Relaxed structures: I4/m CsAgO(100) on P63mc GaN(10-10)

1 cell of CsAgO(100) on 4 of GaN(10-10), with [001] along [1-210]; the film is strained by +3.5% and +2.4% in the plane and −1.9% along its normal. The learned potential PET-MAD placed the film on the substrate, for up to three pairs of terminations. DFT then relaxed up to 6 Å on each side of the interface, with the rest of the substrate held and the rest of the film rigid, and the same atoms of each slab alone.

The interface (16 Ag, 16 Cs, 56 Ga, 56 N and 16 O atoms), relaxed in r2SCAN+rVV10:
160
Lattice="6.3647 0 0 0 10.3655 0 0 0 53.76" pbc="T T F"
N 0.001 3.224 7.115
N 3.183 3.224 7.115
N 0.001 8.407 7.115
N 3.183 8.407 7.115
Ga 3.181 5.015 7.379
Ga 6.364 5.015 7.379
Ga 3.181 10.198 7.379
Ga 6.364 10.198 7.379
Ga 1.593 2.605 7.92
Ga 4.775 2.605 7.92
Ga 1.593 7.788 7.92
Ga 4.775 7.788 7.92
N 1.591 0.658 7.994
N 4.773 0.658 7.994
N 1.591 5.841 7.994
N 4.773 5.841 7.994
N 1.592 3.223 9.84
N 4.774 3.223 9.84
N 1.592 8.406 9.84
N 4.774 8.406 9.84
Ga 1.59 5.163 9.894
Ga 4.773 5.163 9.894
Ga 1.59 10.346 9.894
Ga 4.773 10.346 9.894
Ga 0.001 2.606 10.748
Ga 3.184 2.606 10.748
Ga 0.001 7.788 10.748
Ga 3.184 7.788 10.748
N 3.181 0.646 10.757
N 6.363 0.646 10.757
N 3.181 5.829 10.757
N 6.363 5.829 10.757
Ga 0 0 12.596
Ga 3.182 0 12.596
N 0 3.23 12.596
N 3.182 3.23 12.596
Ga 0 5.183 12.596
Ga 3.182 5.183 12.596
N 0 8.413 12.596
N 3.182 8.413 12.596
N 1.591 0.639 13.515
N 4.774 0.639 13.515
Ga 1.591 2.591 13.515
Ga 4.774 2.591 13.515
N 1.591 5.822 13.515
N 4.774 5.822 13.515
Ga 1.591 7.774 13.515
Ga 4.774 7.774 13.515
Ga 1.591 0 15.352
Ga 4.774 0 15.352
N 1.591 3.23 15.352
N 4.774 3.23 15.352
Ga 1.591 5.183 15.352
Ga 4.774 5.183 15.352
N 1.591 8.413 15.352
N 4.774 8.413 15.352
N 0 0.639 16.271
N 3.182 0.639 16.271
Ga 0 2.591 16.271
Ga 3.182 2.591 16.271
N 0 5.822 16.271
N 3.182 5.822 16.271
Ga 0 7.774 16.271
Ga 3.182 7.774 16.271
Ga 0 0 18.108
Ga 3.182 0 18.108
N 0 3.23 18.108
N 3.182 3.23 18.108
Ga 0 5.183 18.108
Ga 3.182 5.183 18.108
N 0 8.413 18.108
N 3.182 8.413 18.108
N 1.591 0.639 19.027
N 4.774 0.639 19.027
Ga 1.591 2.591 19.027
Ga 4.774 2.591 19.027
N 1.591 5.822 19.027
N 4.774 5.822 19.027
Ga 1.591 7.774 19.027
Ga 4.774 7.774 19.027
Ga 4.768 0.004 20.875
N 1.587 3.237 20.86
N 4.772 3.238 20.863
Ga 1.596 5.204 20.871
Ga 4.769 5.204 20.874
N 1.6 8.414 20.866
N 4.778 8.423 20.859
Ga 1.586 10.361 20.877
Ga 3.179 2.576 21.721
Ga 6.362 2.574 21.725
N 3.178 0.634 21.798
N 6.355 0.635 21.805
N 0.003 5.823 21.757
N 3.18 5.821 21.776
Ga 3.205 7.762 21.767
Ga 6.358 7.768 21.76
N 0.013 3.258 23.614
N 3.163 3.264 23.594
N 0.008 8.423 23.613
N 3.219 8.415 23.637
Ga 3.199 5.23 23.699
Ga 6.347 5.23 23.652
Ga 3.16 10.343 23.691
Ga 6.36 10.351 23.7
Ga 1.597 2.435 24.23
Ga 1.612 7.615 24.226
Ga 4.764 2.534 24.27
N 4.75 0.684 24.516
N 1.579 5.812 24.516
N 4.783 5.781 24.51
N 1.58 0.639 24.561
Ga 4.804 7.674 24.592
O 5.063 8.292 26.278
Ag 4.216 1.257 26.515
Cs 0.792 9.632 27.277
Cs 6.34 5.765 27.362
Ag 3.515 7.66 27.41
O 3.726 2.144 28.274
O 2.04 7.049 28.643
Cs 0.325 2.494 28.777
Ag 3.466 0.772 29.746
Cs 3.218 4.698 30.018
Ag 2.7 8.387 30.014
O 6.294 4.527 30.579
O 3.198 9.863 31.329
Cs 6.231 9.673 31.56
Ag 6.284 3.066 32.013
Ag 6.285 6.011 32.006
Cs 3.103 1.39 33.441
O 6.288 1.59 33.439
O 6.281 7.487 33.431
Cs 3.099 7.687 33.433
Ag 6.286 3.061 34.867
Ag 6.283 6.019 34.865
Cs 6.284 9.72 35.396
O 3.102 9.719 35.55
O 6.284 4.541 36.286
Cs 3.101 4.541 36.441
Ag 3.103 0.828 36.972
Ag 3.101 8.249 36.979
O 3.099 2.304 38.397
Cs 6.281 2.504 38.399
Cs 6.285 6.573 38.406
O 3.106 6.773 38.405
Ag 3.101 0.836 39.831
Ag 3.103 8.244 39.833
Cs 3.101 4.537 40.362
O 6.275 4.54 40.459
O 3.098 9.725 41.276
Cs 6.283 9.72 41.58
Ag 6.276 3.078 41.893
Ag 6.282 6.002 41.891
Cs 3.098 1.366 43.346
O 6.272 1.63 43.324
O 6.29 7.449 43.32
Cs 3.101 7.703 43.342
Ag 6.282 3.062 44.782
Ag 6.28 6.027 44.788
O 6.281 4.543 46.171
Cs 3.095 4.529 46.57

The strained slab of I4/m CsAgO(100) alone (16 Ag, 16 Cs and 16 O atoms), relaxed in r2SCAN+rVV10:
48
Lattice="6.3647 0 0 0 10.3655 0 0 0 34.56" pbc="T T F"
Cs 0.32 9.691 6.725
O 4.01 9.699 7.19
Ag 3.439 0.79 8.496
Ag 3.408 8.253 8.494
O 2.956 2.219 9.88
Cs 6.343 2.47 9.926
Cs 6.305 6.541 9.908
O 2.878 6.836 9.873
Ag 3.019 0.786 11.331
Ag 2.979 8.265 11.325
Cs 3.095 4.526 11.603
O 6.264 4.515 11.963
O 3.059 9.705 12.784
Cs 6.217 9.7 12.923
Ag 6.258 3.045 13.412
Ag 6.259 5.99 13.405
Cs 3.077 1.369 14.839
O 6.262 1.569 14.838
O 6.255 7.466 14.83
Cs 3.073 7.666 14.831
Ag 6.26 3.04 16.266
Ag 6.257 5.998 16.264
Cs 6.258 9.699 16.795
O 3.076 9.698 16.948
O 6.259 4.52 17.685
Cs 3.075 4.519 17.84
Ag 3.077 0.807 18.37
Ag 3.076 8.228 18.377
O 3.073 2.283 19.796
Cs 6.256 2.483 19.797
Cs 6.26 6.552 19.805
O 3.08 6.751 19.803
Ag 3.075 0.815 21.23
Ag 3.078 8.223 21.232
Cs 3.075 4.516 21.761
O 6.249 4.518 21.858
O 3.072 9.704 22.674
Cs 6.257 9.699 22.978
Ag 6.251 3.057 23.292
Ag 6.256 5.981 23.29
Cs 3.072 1.345 24.745
O 6.246 1.609 24.723
O 6.264 7.428 24.718
Cs 3.075 7.682 24.741
Ag 6.257 3.04 26.181
Ag 6.254 6.006 26.186
O 6.255 4.522 27.57
Cs 3.069 4.508 27.969
